Relaxed surfaces of Au2Ta12N11 (P63/mmc)

Miller indices refer to the conventional cell with roughly a = 2.9 Å, c = 77.8 Å. A slab's termination, or an adsorbate's site, needn't be the most stable one. Unless it was free, the lattice is the bulk crystal's, which may come from another functional.

A (0001) slab with Au2 beyond the crystal's formula (Au6N22Ta24), relaxed in r2SCAN:
52
Lattice="2.9359 0 0 -1.468 2.5426 0 0 0 95.0449" pbc="T T F"
Au 1.468 0.848 7.568
Au 0 1.695 9.931
Ta 0 0 12.238
N 1.468 0.848 13.709
Ta 0 0 15.131
N 1.468 0.848 16.578
Ta 0 0 18.018
N 1.468 0.848 19.46
Ta 0 0 20.9
N 1.468 0.848 22.342
Ta 0 0 23.783
N 1.468 0.848 25.224
Ta 0 0 26.666
N 1.468 0.848 28.106
Ta 0 0 29.548
N 1.468 0.848 30.989
Ta 0 0 32.431
N 1.468 0.848 33.871
Ta 0 0 35.313
N 1.468 0.848 36.752
Ta 0 0 38.196
N 1.468 0.848 39.635
Ta 0 0 41.083
N 1.468 0.848 42.501
Ta 0 0 43.973
Au 0 1.695 46.316
Au 1.468 0.848 48.729
Ta 0 0 51.072
N 0 1.695 52.544
Ta 0 0 53.962
N 0 1.695 55.41
Ta 0 0 56.849
N 0 1.695 58.292
Ta 0 0 59.732
N 0 1.695 61.174
Ta 0 0 62.614
N 0 1.695 64.056
Ta 0 0 65.497
N 0 1.695 66.938
Ta 0 0 68.379
N 0 1.695 69.821
Ta 0 0 71.262
N 0 1.695 72.703
Ta 0 0 74.144
N 0 1.695 75.585
Ta 0 0 77.027
N 0 1.695 78.467
Ta 0 0 79.913
N 0 1.695 81.336
Ta 0 0 82.806
Au 1.468 0.848 85.114
Au 0 1.695 87.477
